Relaxed surfaces of Mg2SiO4 (Pnma)

Miller indices refer to the conventional cell with roughly a = 10.2 Å, b = 6.0 Å, c = 4.8 Å. A slab's termination, or an adsorbate's site, needn't be the most stable one. Unless it was free, the lattice is the bulk crystal's, which may come from another functional.

A (100) slab (16 Mg, 32 O and 8 Si atoms), relaxed in r2SCAN+rVV10:
56
Lattice="4.745 0 0 0 5.9578 0 0 0 34.0683" pbc="T T F"
Mg 2.578 4.468 7.575
O 3.415 0.157 7.748
O 3.415 2.822 7.748
Si 2.762 1.489 8.424
O 1.172 1.489 8.582
O 1.256 4.468 8.929
Mg 0.028 0.05 9.414
Mg 0.028 2.929 9.414
O 3.47 1.489 9.942
O 3.61 4.468 10.322
Si 2.001 4.468 10.436
O 1.298 3.17 11.119
O 1.298 5.767 11.119
Mg 2.342 1.489 11.666
Mg 4.682 4.468 12.244
O 3.669 0.193 12.836
O 3.669 2.786 12.836
Si 4.384 1.489 13.543
O 1.252 1.489 13.57
O 1.039 4.468 13.954
Mg 2.357 0.002 14.497
Mg 2.357 2.977 14.497
O 3.678 1.489 15.041
O 3.466 4.468 15.425
Si 0.336 4.468 15.454
O 1.049 3.171 16.158
O 1.049 5.766 16.158
Mg 0.028 1.489 16.763
Mg 2.4 4.468 17.305
O 3.421 0.192 17.911
O 3.421 2.787 17.911
O 1.094 1.489 18.643
Si 2.709 1.489 18.614
O 1.306 4.468 19.027
Mg 4.729 2.981 19.572
Mg 4.729 5.956 19.572
O 3.411 1.489 20.114
Si 2.011 4.468 20.526
O 3.625 4.468 20.498
O 1.296 3.172 21.232
O 1.296 5.765 21.232
Mg 2.309 1.489 21.824
Mg 4.714 4.468 22.402
O 3.67 0.191 22.949
O 3.67 2.788 22.949
Si 4.373 1.489 23.632
O 1.238 1.489 23.746
O 1.098 4.468 24.126
Mg 2.4 3.029 24.654
Mg 2.4 5.908 24.654
O 3.628 1.489 25.14
O 3.544 4.468 25.487
Si 0.39 4.468 25.644
O 1.042 3.136 26.321
O 1.042 5.801 26.321
Mg 0.205 1.489 26.493

A (121) slab (40 Mg, 80 O and 20 Si atoms), relaxed in r2SCAN+rVV10:
140
Lattice="11.2051 0 0 4.0186 10.4534 0 0 0 26.5442" pbc="T T F"
O 5.675 3.329 7.209
O 0.653 0.854 7.522
O 13.265 10.215 7.477
O 6.032 0.652 7.664
O 13.764 7.068 7.853
O 8.331 7.637 7.956
O 11.08 8.048 8.104
Mg 9.621 9.233 8.051
Si 5.538 2.105 8.22
Mg 7.107 4.195 8.207
Si 10.535 0.356 8.251
Mg 7.929 0.97 8.339
Si 13.223 5.661 8.301
Mg 4.468 6.639 8.347
O 5.656 8.271 8.329
Mg 2.257 1.276 8.403
Mg 9.993 6.545 8.355
O 3.264 4.744 8.566
O 11.727 5.222 8.596
O 6.337 5.878 8.726
Mg 12.784 8.651 8.732
O 9.022 4.615 8.787
Si 6.966 7.44 8.769
O 9.806 1.698 9.018
O 4.098 1.904 9.031
Mg 10.859 3.342 9.125
O 6.825 2.495 9.276
O 14.69 9.786 9.569
O 1.442 2.671 9.694
O 9.24 9.557 9.985
O 11.904 10.272 9.988
O 2.129 0.248 10.159
Mg 3.316 3.609 10.245
Mg 5.175 8.919 10.252
Si 9.111 4.967 10.402
O 9.704 6.494 10.415
O 4.282 6.915 10.389
O 7.053 7.644 10.412
O 12.839 7.535 10.641
Mg 4.045 0.601 10.769
Mg 9.613 0.602 10.779
Mg 6.022 5.906 10.808
Si 10.552 10.063 10.821
Si 1.546 1.588 10.925
Mg 11.577 5.907 10.882
O 10.41 4.126 10.957
O 5.042 4.019 11.224
O 7.731 4.752 11.203
O 2.306 5.165 11.208
Si 2.919 6.714 11.223
Mg 6.867 2.758 11.318
Mg 8.769 8.037 11.412
O 5.926 0.987 11.52
O 11.367 1.38 11.722
O 2.868 2.089 11.749
O 8.631 2.014 12.065
O 10.63 9.031 12.089
O 5.222 8.986 12.343
O 7.883 9.721 12.402
O 13.324 10.055 12.593
Mg 10.445 3.022 12.735
Si 5.124 4.341 12.829
O 5.704 5.893 12.845
O 2.998 7.035 12.828
Mg 12.381 8.263 12.752
O 11.474 6.292 12.876
O 8.81 6.953 13.166
Si 6.514 9.489 13.221
Mg 0 0 13.272
Mg 5.603 0 13.272
Si 8.71 0.964 13.323
Mg 2.009 5.227 13.272
Mg 7.612 5.227 13.272
O 6.414 3.5 13.378
O 12.226 3.418 13.716
O 3.75 4.162 13.668
O 9.52 4.56 13.699
Si 10.1 6.112 13.715
Mg 2.842 2.19 13.792
Mg 4.778 7.432 13.81
O 1.9 0.399 13.951
O 7.341 0.733 14.143
O 10.002 1.467 14.202
O 4.594 1.423 14.455
O 6.592 8.439 14.479
O 12.356 8.364 14.796
O 3.857 9.073 14.823
O 9.297 9.466 15.024
Mg 6.455 2.416 15.132
Mg 8.356 7.696 15.227
Si 12.305 3.739 15.321
O 12.917 5.288 15.336
O 7.493 5.701 15.341
O 10.181 6.435 15.32
O 4.813 6.327 15.587
Si 13.678 8.866 15.619
Si 4.671 0.39 15.723
Mg 3.647 4.546 15.662
Mg 9.202 4.548 15.736
Mg 5.611 9.851 15.765
Mg 11.179 9.852 15.775
O 2.385 2.919 15.903
O 8.171 2.81 16.132
O 5.52 3.959 16.129
Si 6.113 5.486 16.142
O 10.942 3.539 16.155
Mg 10.048 1.534 16.292
Mg 11.907 6.845 16.3
O 13.095 10.205 16.386
O 3.32 0.182 16.556
O 5.983 0.897 16.559
O 13.781 7.782 16.851
O 0.534 0.667 16.975
O 8.399 7.958 17.268
Mg 4.365 7.112 17.419
O 11.126 8.55 17.514
O 5.417 8.756 17.526
Mg 2.44 1.802 17.812
Si 8.258 3.014 17.775
O 8.886 4.576 17.818
O 6.201 5.838 17.757
O 3.497 5.232 17.948
O 11.959 5.709 17.979
Mg 12.966 9.177 18.141
O 9.568 2.183 18.215
Mg 10.755 3.815 18.197
Mg 5.231 3.908 18.189
Si 2.001 4.792 18.243
Mg 7.294 9.484 18.205
Mg 8.117 6.258 18.337
Si 9.686 8.348 18.324
Si 4.689 10.098 18.293
O 4.144 2.405 18.44
Mg 5.603 1.22 18.493
O 6.893 2.816 18.588
O 1.459 3.385 18.691
O 9.192 9.801 18.88
O 14.57 9.599 19.022
O 1.959 0.238 19.067
O 9.549 7.125 19.336
